Relaxed structures from a DFT study of Si on Ta's site at the 1/2⟨111⟩ edge dislocation in Ta (Im-3m)

They can include metastable forms and reference structures, such as a clean host or a free molecule. Learned potentials proposed many of the starting structures, and made any amorphous part.

The defect in the perfect supercell (SiTa215), relaxed in PBEsol with the first 40 atoms held:
216
Lattice="22.7373 0 0 11.3687 20.8855 4.0194 0 0 8.0389" pbc="T T T"
Ta 14.211 0 0
Ta 15.158 0 2.68
Ta 15.158 9.283 2.68
Ta 9.474 13.924 2.68
Ta 12.316 13.924 2.68
Ta 15.158 13.924 2.68
Ta 18 13.924 2.68
Ta 14.211 2.321 4.019
Ta 14.211 6.962 4.019
Ta 14.211 11.603 4.019
Ta 22.737 16.244 4.019
Ta 25.58 16.244 4.019
Ta 28.422 16.244 4.019
Ta 13.263 0 5.359
Ta 13.263 9.283 5.359
Ta 10.421 13.924 5.359
Ta 13.263 13.924 5.359
Ta 16.106 13.924 5.359
Ta 18.948 13.924 5.359
Ta 24.632 18.565 5.359
Ta 27.474 18.565 5.359
Ta 12.316 11.603 6.699
Ta 15.158 11.603 6.699
Ta 20.843 16.244 6.699
Ta 23.685 16.244 6.699
Ta 26.527 16.244 6.699
Ta 29.369 16.244 6.699
Ta 14.211 9.283 8.039
Ta 11.369 13.924 8.039
Ta 14.211 13.924 8.039
Ta 17.053 13.924 8.039
Ta 25.58 18.565 8.039
Ta 13.263 11.603 9.379
Ta 16.106 11.603 9.379
Ta 21.79 16.244 9.379
Ta 24.632 16.244 9.379
Ta 27.474 16.244 9.379
Ta 30.316 16.244 9.379
Ta 23.685 18.565 10.719
Ta 26.527 18.565 10.719
Ta 8.521 0.005 0.001
Ta 17.056 0.003 0.001
Ta 1.905 2.332 1.337
Ta 4.729 2.332 1.34
Ta 7.565 2.327 1.338
Ta 10.413 2.32 1.339
Ta 13.263 2.321 1.338
Ta 16.106 2.322 1.34
Ta 18.954 2.325 1.342
Ta 21.802 2.328 1.342
Ta 10.413 6.961 1.339
Ta 13.264 6.961 1.339
Ta 16.107 6.961 1.34
Ta 18.954 6.96 1.341
Ta 21.802 6.958 1.341
Ta 0.946 0 2.686
Ta 3.785 0.018 2.676
Ta 6.635 0 2.687
Ta 9.472 0.002 2.68
Ta 12.313 0.001 2.679
Ta 18.004 0.003 2.68
Ta 20.848 0.005 2.678
Ta 3.78 4.64 2.678
Ta 6.627 4.64 2.668
Ta 9.469 4.641 2.678
Ta 12.316 4.641 2.677
Ta 15.16 4.641 2.68
Ta 18.009 4.642 2.682
Ta 20.86 4.642 2.675
Ta 23.695 4.641 2.663
Ta 6.634 9.282 2.684
Ta 9.472 9.28 2.68
Ta 12.313 9.281 2.679
Ta 18.004 9.28 2.68
Ta 20.846 9.28 2.677
Ta 23.685 9.281 2.683
Ta 26.524 9.265 2.675
Ta 20.843 13.924 2.68
Ta 23.686 13.922 2.682
Ta 26.526 13.921 2.679
Ta 29.368 13.921 2.679
Ta 2.842 2.33 4.021
Ta 5.669 2.333 4.022
Ta 8.516 2.324 4.018
Ta 11.365 2.322 4.018
Ta 17.056 2.322 4.02
Ta 19.906 2.325 4.021
Ta 22.753 2.334 4.019
Ta 5.669 6.948 4.02
Ta 8.515 6.958 4.018
Ta 11.365 6.96 4.018
Ta 17.056 6.96 4.02
Ta 19.906 6.959 4.02
Ta 22.752 6.95 4.016
Ta 25.579 6.952 4.016
Ta 8.523 11.601 4.018
Ta 11.368 11.603 4.021
Ta 17.054 11.603 4.018
Ta 19.896 11.602 4.021
Ta 22.739 11.6 4.018
Ta 25.578 11.592 4.02
Ta 28.417 11.598 4.02
Ta 11.369 16.247 4.02
Ta 14.211 16.247 4.018
Ta 17.051 16.246 4.018
Ta 19.893 16.247 4.02
Ta 31.265 16.246 4.019
Ta 1.898 0.018 5.364
Ta 4.737 0.001 5.355
Ta 7.576 0.003 5.361
Ta 10.417 0.002 5.358
Ta 16.108 0.001 5.359
Ta 18.949 0.002 5.359
Ta 21.788 0.001 5.355
Ta 4.727 4.641 5.375
Ta 7.561 4.641 5.363
Ta 10.412 4.64 5.356
Ta 13.261 4.642 5.358
Ta 16.106 4.641 5.361
Ta 18.953 4.642 5.361
Ta 21.795 4.642 5.371
Ta 24.641 4.643 5.361
Ta 7.574 9.277 5.361
Ta 10.417 9.279 5.359
Ta 16.108 9.281 5.36
Ta 18.95 9.281 5.359
Ta 21.787 9.282 5.351
Ta 24.637 9.264 5.362
Ta 27.475 9.282 5.353
Ta 7.579 13.924 5.359
Ta 21.791 13.923 5.36
Ta 24.633 13.921 5.361
Ta 27.474 13.921 5.357
Ta 10.424 18.571 5.359
Ta 13.265 18.571 5.358
Ta 16.105 18.571 5.358
Ta 18.946 18.567 5.36
Ta 21.789 18.567 5.358
Ta 30.317 18.566 5.361
Ta 3.78 2.337 6.706
Ta 6.62 2.324 6.697
Ta 9.467 2.323 6.698
Ta 12.315 2.321 6.698
Ta 15.158 2.321 6.699
Ta 18.009 2.322 6.699
Ta 20.859 2.331 6.703
Ta 23.696 2.339 6.703
Ta 26.515 6.949 6.702
Ta 6.619 6.954 6.697
Ta 9.467 6.957 6.697
Ta 12.315 6.961 6.698
Ta 15.158 6.961 6.7
Ta 18.009 6.963 6.699
Ta 20.857 6.955 6.701
Ta 23.692 6.951 6.699
Ta 6.629 11.597 6.7
Ta 9.473 11.602 6.698
Ta 18.002 11.601 6.7
Ta 20.844 11.601 6.698
Ta 23.686 11.597 6.7
Ta 26.526 11.597 6.7
Ta 9.474 16.244 6.7
Ta 12.316 16.247 6.701
Ta 15.158 16.247 6.697
Ta 17.999 16.245 6.698
Ta 0.009 0.015 8.04
Ta 2.842 0.012 8.039
Ta 5.674 0.013 8.04
Ta 11.366 0.002 8.038
Ta 19.903 0.006 8.039
Si 2.841 4.639 8.039
Ta 5.663 4.637 8.036
Ta 8.527 4.64 8.04
Ta 11.363 4.641 8.036
Ta 14.211 4.641 8.039
Ta 17.058 4.642 8.041
Ta 19.895 4.642 8.037
Ta 22.757 4.645 8.042
Ta 5.675 9.267 8.037
Ta 8.518 9.276 8.039
Ta 11.366 9.28 8.038
Ta 17.055 9.281 8.04
Ta 19.901 9.278 8.037
Ta 22.747 9.27 8.038
Ta 25.58 9.27 8.038
Ta 8.526 13.922 8.039
Ta 19.897 13.921 8.038
Ta 22.739 13.922 8.04
Ta 25.579 13.921 8.04
Ta 28.421 13.921 8.038
Ta 11.373 18.57 8.039
Ta 14.212 18.576 8.038
Ta 17.052 18.569 8.04
Ta 19.894 18.566 8.038
Ta 22.737 18.564 8.04
Ta 28.422 18.565 8.038
Ta 31.267 18.567 8.041
Ta 4.726 6.944 9.374
Ta 24.641 6.944 9.371
Ta 7.563 6.952 9.374
Ta 7.578 11.602 9.377
Ta 10.42 11.601 9.378
Ta 18.949 11.602 9.38
Ta 21.793 11.598 9.374
Ta 24.634 11.597 9.377
Ta 27.474 11.596 9.378
Ta 10.422 16.247 9.38
Ta 13.264 16.247 9.379
Ta 16.104 16.246 9.377
Ta 18.947 16.244 9.378
Ta 12.316 18.572 10.719
Ta 15.157 18.571 10.72
Ta 17.997 18.571 10.722
Ta 20.841 18.566 10.717
Ta 29.37 18.567 10.719
Ta 32.212 18.567 10.72
